Relaxed structures: Fm-3m GeTe(110) on P42/mnm TiO2(110)

3 cells of GeTe(110) on 4 of TiO2(110), with [001] along [001]; the film is strained by +2.9% and −0.5% in the plane and −1.0% along its normal. The learned potential PET-MAD placed the film on the substrate, for up to three pairs of terminations. DFT then relaxed up to 6 Å on each side of the interface, with the rest of the substrate held and the rest of the film rigid, and the same atoms of each slab alone.

The interface (33 Ge, 96 O, 33 Te and 48 Ti atoms), relaxed in r2SCAN+rVV10:
210
Lattice="5.9148 0 0 0 12.9754 0 0 0 56" pbc="T T F"
O 0.01 6.484 7.176
O 2.968 6.484 7.176
O 0.01 12.972 7.176
O 2.968 12.972 7.176
Ti 1.497 0.003 8.238
Ti 4.454 0.003 8.238
Ti 1.497 6.491 8.238
Ti 4.454 6.491 8.238
O 1.484 2.026 8.304
O 4.441 2.026 8.304
O 1.485 4.46 8.309
O 4.442 4.46 8.309
O 1.484 8.514 8.304
O 4.441 8.514 8.304
O 1.485 10.948 8.309
O 4.442 10.948 8.309
Ti 0.004 3.245 8.631
Ti 2.961 3.245 8.631
Ti 0.004 9.732 8.631
Ti 2.961 9.732 8.631
O 0 0.003 9.714
O 2.958 0.003 9.714
O 0 6.491 9.714
O 2.958 6.491 9.714
O 0 3.242 10.428
O 2.957 3.242 10.428
O 0 9.73 10.428
O 2.957 9.73 10.428
Ti 0.012 -0.001 11.566
Ti 2.969 -0.001 11.566
Ti 0.012 6.487 11.566
Ti 2.969 6.487 11.566
O 1.478 1.298 11.675
O 4.436 1.298 11.675
O 1.478 5.187 11.675
O 4.435 5.187 11.675
O 1.478 7.786 11.675
O 4.436 7.786 11.675
O 1.478 11.675 11.675
O 4.435 11.675 11.675
Ti 1.478 3.243 11.787
Ti 4.436 3.243 11.787
Ti 1.478 9.731 11.787
Ti 4.436 9.731 11.787
O 0 3.244 12.962
O 2.957 3.244 12.962
O 0 9.732 12.962
O 2.957 9.732 12.962
O 0 0 13.667
O 2.957 0 13.667
O 0 6.488 13.667
O 2.957 6.488 13.667
Ti 1.479 0 14.936
Ti 4.436 0 14.936
O 1.479 1.974 14.936
O 4.436 1.974 14.936
Ti 0 3.244 14.936
Ti 2.957 3.244 14.936
O 1.479 4.514 14.936
O 4.436 4.514 14.936
Ti 1.479 6.488 14.936
Ti 4.436 6.488 14.936
O 1.479 8.462 14.936
O 4.436 8.462 14.936
Ti 0 9.732 14.936
Ti 2.957 9.732 14.936
O 1.479 11.001 14.936
O 4.436 11.001 14.936
O 0 0 16.206
O 2.957 0 16.206
O 0 6.488 16.206
O 2.957 6.488 16.206
O 0 3.244 16.91
O 2.957 3.244 16.91
O 0 9.732 16.91
O 2.957 9.732 16.91
Ti 0 0 18.18
Ti 2.957 0 18.18
O 1.479 1.27 18.18
O 4.436 1.27 18.18
Ti 1.479 3.244 18.18
Ti 4.436 3.244 18.18
O 1.479 5.218 18.18
O 4.436 5.218 18.18
Ti 0 6.488 18.18
Ti 2.957 6.488 18.18
O 1.479 7.758 18.18
O 4.436 7.758 18.18
Ti 1.479 9.732 18.18
Ti 4.436 9.732 18.18
O 1.479 11.705 18.18
O 4.436 11.705 18.18
O 0 3.244 19.45
O 2.957 3.244 19.45
O 0 9.732 19.45
O 2.957 9.732 19.45
O 0 0 20.154
O 2.957 0 20.154
O 0 6.488 20.154
O 2.957 6.488 20.154
O 1.479 1.954 21.429
O 4.437 1.954 21.43
Ti 5.912 3.235 21.423
O 1.476 4.524 21.434
O 4.441 4.524 21.435
Ti 1.468 6.482 21.367
Ti 4.445 6.481 21.369
O 1.474 8.453 21.437
O 4.443 8.453 21.438
Ti 5.913 9.727 21.426
O 1.48 11.021 21.432
O 4.437 11.021 21.433
Ti 1.477 12.969 21.355
Ti 4.437 12.969 21.356
Ti 2.955 3.242 21.484
Ti 2.957 9.729 21.493
O 0.001 -0.001 22.743
O 0 6.487 22.731
O 2.955 6.497 22.695
O 2.955 12.973 22.723
O 0.003 3.207 23.389
O 2.96 3.237 23.405
O 2.961 9.734 23.415
O 0.005 9.77 23.4
Ti 2.954 0 24.519
Ti 5.91 0.002 24.548
Ti 2.956 6.498 24.504
Ti 5.91 6.471 24.603
Ti 1.435 3.26 24.723
Ti 4.465 3.262 24.747
Ti 1.433 9.716 24.735
O 4.424 1.237 24.841
O 1.502 5.249 24.767
O 4.405 5.247 24.753
O 1.49 7.724 24.79
O 4.417 7.726 24.777
Ti 4.471 9.713 24.765
O 1.482 1.238 24.853
O 1.48 11.744 24.867
O 4.427 11.746 24.859
O 0.006 3.347 25.859
O 0.008 9.638 25.878
O 2.964 3.251 26.015
O 2.968 9.728 26.03
Ge 2.891 2.296 27.67
Te 5.758 6.479 27.726
Ge 2.873 10.611 27.728
Ge 2.526 6.494 27.912
Te 5.614 1.903 28.12
Te 5.577 11.095 28.217
Ge 5.649 4.389 29.607
Te 2.756 4.321 29.658
Te 2.684 8.532 29.75
Ge 5.638 8.885 29.866
Te 2.475 0.011 30.15
Ge 5.25 0.124 30.051
Ge 2.504 2.159 32.059
Te 5.726 6.454 32.067
Te 5.684 10.751 32.115
Ge 2.562 11.085 32.108
Te 5.676 2.228 32.182
Ge 2.563 6.623 32.25
Te 2.753 0.015 34.165
Ge 5.601 0.25 34.161
Te 2.753 4.34 34.165
Ge 5.601 4.575 34.161
Te 2.753 8.665 34.165
Ge 5.601 8.9 34.161
Te 5.711 2.177 36.247
Ge 2.644 2.412 36.243
Te 5.711 6.502 36.247
Ge 2.644 6.737 36.243
Te 5.711 10.827 36.247
Ge 2.644 11.062 36.243
Te 2.753 0.015 38.328
Ge 5.601 0.25 38.325
Te 2.753 4.34 38.328
Ge 5.601 4.575 38.325
Te 2.753 8.665 38.328
Ge 5.601 8.9 38.325
Te 5.711 2.177 40.41
Ge 2.644 2.412 40.406
Te 5.711 6.502 40.41
Ge 2.644 6.737 40.406
Te 5.711 10.827 40.41
Ge 2.644 11.062 40.406
Te 2.753 0.015 42.492
Ge 5.601 0.25 42.488
Te 2.753 4.34 42.492
Ge 5.601 4.575 42.488
Te 2.753 8.665 42.492
Ge 5.601 8.9 42.488
Ge 2.532 2.338 44.44
Ge 2.532 6.663 44.44
Ge 2.532 10.988 44.44
Te 5.724 2.167 44.536
Te 5.724 6.492 44.536
Te 5.724 10.817 44.536
Te 2.77 4.285 46.664
Te 2.77 8.61 46.664
Te 2.77 12.935 46.664
Ge 5.607 0.088 46.892
Ge 5.607 4.413 46.892
Ge 5.607 8.738 46.892
Ge 2.53 2.161 48.468
Ge 2.53 6.486 48.468
Ge 2.53 10.811 48.468
Te 5.761 2.153 48.764
Te 5.761 6.478 48.764
Te 5.761 10.803 48.764

The strained slab of Fm-3m GeTe(110) alone (33 Ge and 33 Te atoms), relaxed in r2SCAN+rVV10:
66
Lattice="5.9148 0 0 0 12.9754 0 0 0 34.56" pbc="T T F"
Te 5.768 2.124 6.857
Te 5.767 6.449 6.857
Te 5.767 10.774 6.857
Ge 2.511 2.119 7.132
Ge 2.51 6.444 7.132
Ge 2.51 10.769 7.132
Ge 5.621 0.055 8.724
Ge 5.621 4.38 8.724
Ge 5.621 8.705 8.724
Te 2.778 4.248 8.932
Te 2.778 8.573 8.932
Te 2.778 12.898 8.932
Te 5.734 2.131 11.044
Te 5.734 6.456 11.044
Te 5.734 10.781 11.044
Ge 2.533 2.321 11.175
Ge 2.532 6.646 11.175
Ge 2.532 10.971 11.175
Ge 5.609 0.23 13.116
Te 2.761 4.32 13.12
Ge 5.609 4.555 13.116
Te 2.761 8.646 13.12
Ge 5.609 8.88 13.116
Te 2.761 12.971 13.12
Te 5.718 2.158 15.201
Ge 2.651 2.393 15.198
Te 5.718 6.483 15.201
Ge 2.651 6.718 15.198
Te 5.718 10.808 15.201
Ge 2.651 11.043 15.198
Ge 5.609 0.23 17.279
Te 2.761 4.32 17.283
Ge 5.609 4.555 17.279
Te 2.761 8.646 17.283
Ge 5.609 8.88 17.279
Te 2.761 12.971 17.283
Te 5.718 2.158 19.365
Ge 2.651 2.393 19.361
Te 5.718 6.483 19.365
Ge 2.651 6.718 19.361
Te 5.718 10.808 19.365
Ge 2.651 11.043 19.361
Ge 5.609 0.23 21.443
Te 2.761 4.32 21.446
Ge 5.609 4.555 21.443
Te 2.761 8.646 21.446
Ge 5.609 8.88 21.443
Te 2.761 12.971 21.446
Ge 2.539 2.318 23.395
Ge 2.539 6.644 23.395
Ge 2.539 10.969 23.395
Te 5.731 2.148 23.491
Te 5.731 6.473 23.491
Te 5.731 10.798 23.491
Te 2.777 4.265 25.619
Te 2.777 8.59 25.619
Te 2.777 12.915 25.619
Ge 5.614 0.068 25.847
Ge 5.614 4.393 25.847
Ge 5.614 8.719 25.847
Ge 2.537 2.142 27.422
Ge 2.537 6.467 27.422
Ge 2.537 10.792 27.422
Te 5.769 2.133 27.719
Te 5.769 6.459 27.719
Te 5.769 10.784 27.719
